Relaxed structures: Cc Ga2Se3(010) on F-43m DyNiSb(110)

2 cells of Ga2Se3(010) on 3 of DyNiSb(110), with [101] along [1-1-2]; the film is strained by +0.6% and −0.9% in the plane and +0.1% along its normal. The learned potential PET-MAD placed the film on the substrate, for up to three pairs of terminations. DFT then relaxed up to 6 Å on each side of the interface, with the rest of the substrate held and the rest of the film rigid, and the same atoms of each slab alone.

The interface (30 Dy, 32 Ga, 30 Ni, 30 Sb and 48 Se atoms), relaxed in r2SCAN+rVV10:
170
Lattice="4.4503 6.2937 0 -8.9006 6.2937 0 0 0 57.6" pbc="T T F"
Sb -6.675 6.357 6.723
Sb -2.225 6.357 6.723
Sb 2.225 6.357 6.723
Dy -2.228 3.194 6.782
Dy 2.222 3.194 6.782
Dy -2.228 9.488 6.782
Ni -0.004 1.507 6.975
Ni -4.454 7.801 6.975
Ni -0.003 7.801 6.975
Sb -4.452 3.159 9.014
Sb -0.002 3.159 9.014
Ni -2.225 4.696 9.032
Ni 2.225 4.696 9.032
Dy -4.45 6.29 9.038
Dy 0 6.29 9.038
Sb -4.452 9.453 9.014
Ni -2.225 10.99 9.032
Dy -4.45 12.584 9.038
Ni 0 1.573 11.268
Dy -2.225 3.147 11.268
Dy 2.225 3.147 11.268
Sb -6.675 6.294 11.268
Sb -2.225 6.294 11.268
Sb 2.225 6.294 11.268
Ni -4.45 7.867 11.268
Ni 0 7.867 11.268
Dy -2.225 9.441 11.268
Dy 0 0 13.493
Sb -4.45 3.147 13.493
Sb 0 3.147 13.493
Ni -6.675 4.72 13.493
Ni -2.225 4.72 13.493
Ni 2.225 4.72 13.493
Dy -4.45 6.294 13.493
Dy 0 6.294 13.493
Sb -4.45 9.441 13.493
Ni 0 1.573 15.718
Dy -2.225 3.147 15.718
Dy 2.225 3.147 15.718
Sb -6.675 6.294 15.718
Sb -2.225 6.294 15.718
Sb 2.225 6.294 15.718
Ni -4.45 7.867 15.718
Ni 0 7.867 15.718
Dy -2.225 9.441 15.718
Dy 0 0 17.943
Sb -4.45 3.147 17.943
Sb 0 3.147 17.943
Ni -6.675 4.72 17.943
Ni -2.225 4.72 17.943
Ni 2.225 4.72 17.943
Dy -4.45 6.294 17.943
Dy 0 6.294 17.943
Sb -4.45 9.441 17.943
Ni 0 1.573 20.169
Dy -2.225 3.147 20.169
Dy 2.225 3.147 20.169
Sb -6.675 6.294 20.169
Sb -2.225 6.294 20.169
Sb 2.225 6.294 20.169
Ni -4.45 7.867 20.169
Ni 0 7.867 20.169
Dy -2.225 9.441 20.169
Sb 0.008 3.138 22.346
Ni -6.672 4.723 22.384
Ni -2.226 4.74 22.358
Ni 2.222 4.722 22.372
Dy -4.455 6.295 22.427
Dy 0.005 6.289 22.418
Sb -4.462 9.433 22.376
Sb -0.004 9.44 22.365
Dy -4.455 12.577 22.399
Dy -2.203 3.112 24.517
Ni 0.013 1.539 24.598
Dy -6.694 9.404 24.558
Dy -2.246 9.374 24.559
Sb -6.701 6.263 24.675
Sb -2.223 6.301 24.654
Sb 2.24 6.288 24.667
Ni -4.48 7.833 24.71
Ni 0.016 7.847 24.67
Sb -4.464 3.324 26.614
Ni -2.316 4.731 26.632
Sb 0.014 3.317 26.655
Sb -4.478 9.67 26.697
Ni -2.244 10.907 26.735
Ni 2.305 4.748 26.757
Dy -0.054 0.298 27.076
Dy -4.51 6.394 27.082
Dy 0.066 6.386 27.099
Ga -2.295 5.008 28.828
Se -6.773 5.879 28.77
Ga 2.351 5.372 28.992
Se 2.099 7.874 29.009
Se -3.872 8.378 29.026
Se 0.027 4.757 29.749
Ga -7.668 5.765 31.04
Ga -5.202 8.813 31.025
Se 1.266 1.91 31.088
Se -3.268 4.961 31.116
Ga -2.994 2.485 31.169
Se 3.407 4.941 31.212
Se -0.979 8.238 31.172
Ga -1.022 5.857 31.551
Se -4.323 7.926 33.038
Ga 0.106 2.607 33.13
Se -6.437 5.065 33.103
Se -2.041 1.703 33.159
Ga -2.219 8.93 33.171
Se 0.369 5.07 33.335
Se -3.224 4.894 35.089
Se 3.451 4.894 35.089
Ga -7.735 5.766 35.131
Ga -1.06 5.766 35.131
Se -7.48 8.205 35.066
Se -0.805 8.205 35.066
Se -2.086 1.926 36.956
Ga -4.193 5.779 37.03
Ga 2.482 5.779 37.03
Se -4.312 8.22 36.956
Ga 0.258 2.633 37.094
Ga -1.967 8.927 37.094
Se -6.539 5.074 37.17
Se 0.136 5.074 37.17
Se 1.227 1.749 39.035
Ga -3.283 2.618 38.993
Se -0.998 8.043 39.035
Ga -5.508 8.912 38.993
Se -3.03 5.058 39.06
Se -5.256 11.352 39.06
Se -1.917 1.911 40.904
Se -6.562 4.894 40.928
Se 0.113 4.894 40.928
Se -4.143 8.205 40.904
Ga -4.397 5.766 40.969
Ga 2.278 5.766 40.969
Se 1.251 1.926 42.794
Se -0.974 8.22 42.794
Ga -3.079 2.633 42.933
Ga -7.531 5.779 42.868
Ga -0.856 5.779 42.868
Ga -5.305 8.927 42.933
Se -3.201 5.074 43.008
Se 3.474 5.074 43.008
Ga 0.055 2.618 44.831
Ga -2.17 8.912 44.831
Se -2.111 1.749 44.873
Se -6.368 5.058 44.898
Se 0.307 5.058 44.898
Se -4.336 8.043 44.873
Se -7.479 8.201 46.736
Se -0.803 8.201 46.736
Se -3.236 4.928 46.755
Se 3.44 4.928 46.755
Ga -7.731 5.749 46.827
Ga -1.055 5.749 46.827
Se -2.068 1.911 48.556
Se -4.293 8.205 48.556
Ga 0.237 2.66 48.745
Ga -1.989 8.953 48.745
Ga -4.133 5.755 48.767
Ga 2.542 5.755 48.767
Se -6.52 5.083 48.854
Se 0.155 5.083 48.854
Ga -3.466 2.943 50.218
Ga -5.691 9.236 50.218
Se -7.632 8.057 50.675
Se -0.956 8.057 50.675
Se -3.127 5.134 50.835
Se 3.548 5.134 50.835

The strained slab of Cc Ga2Se3(010) alone (32 Ga and 48 Se atoms), relaxed in r2SCAN+rVV10:
80
Lattice="4.4503 6.2937 0 -8.9006 6.2937 0 0 0 35.84" pbc="T T F"
Se -2.053 1.926 7.069
Se -4.278 8.22 7.071
Se -6.564 4.848 7.22
Se 0.112 4.848 7.22
Ga -4.627 6.027 7.681
Ga 2.049 6.027 7.679
Se 1.227 1.881 9.044
Se -0.996 8.175 9.046
Ga -3.057 2.553 9.138
Ga -7.594 5.752 9.148
Ga -0.918 5.752 9.149
Ga -5.283 8.845 9.138
Se -3.223 4.999 9.342
Se 3.452 4.998 9.341
Se -2.163 1.72 11.15
Ga 0.016 2.543 11.074
Ga -2.208 8.839 11.074
Se -6.413 4.996 11.158
Se 0.266 4.995 11.16
Se -4.387 8.013 11.151
Se -3.268 4.832 13.026
Se 3.408 4.832 13.026
Se -7.524 8.143 13.002
Se -0.848 8.143 13.002
Ga -7.778 5.704 13.067
Ga -1.103 5.704 13.067
Se -2.13 1.864 14.892
Se -4.355 8.158 14.892
Ga 0.215 2.571 15.031
Ga -4.236 5.717 14.966
Ga 2.439 5.717 14.966
Ga -2.01 8.865 15.031
Se -6.582 5.012 15.106
Se 0.093 5.012 15.106
Ga -3.326 2.556 16.929
Ga -5.551 8.85 16.929
Se 1.184 1.688 16.971
Se -3.074 4.996 16.996
Se -1.042 7.981 16.971
Se -5.299 11.29 16.996
Se -1.961 1.85 18.84
Se -4.186 8.143 18.84
Se -6.605 4.832 18.864
Se 0.07 4.832 18.864
Ga -4.441 5.704 18.905
Ga 2.235 5.704 18.905
Se 1.208 1.864 20.73
Se -1.017 8.158 20.73
Ga -7.574 5.717 20.805
Ga -0.899 5.717 20.805
Ga -3.123 2.571 20.869
Se -3.245 5.012 20.945
Se 3.431 5.012 20.945
Ga -5.348 8.865 20.869
Se -2.154 1.688 22.81
Ga 0.012 2.556 22.768
Se -6.411 4.996 22.834
Se 0.264 4.996 22.834
Se -4.379 7.981 22.81
Ga -2.213 8.85 22.768
Se -3.279 4.866 24.691
Se 3.396 4.866 24.691
Se -7.522 8.139 24.672
Se -0.847 8.139 24.672
Ga -7.774 5.687 24.763
Ga -1.099 5.687 24.763
Se -2.112 1.849 26.492
Se -4.337 8.143 26.492
Ga 0.193 2.598 26.681
Ga -4.176 5.693 26.703
Ga 2.499 5.693 26.703
Ga -2.032 8.892 26.681
Se -6.564 5.021 26.791
Se 0.112 5.021 26.791
Ga -3.51 2.881 28.154
Ga -5.735 9.175 28.154
Se -7.675 7.995 28.611
Se -1 7.995 28.611
Se -3.171 5.073 28.771
Se 3.505 5.073 28.771
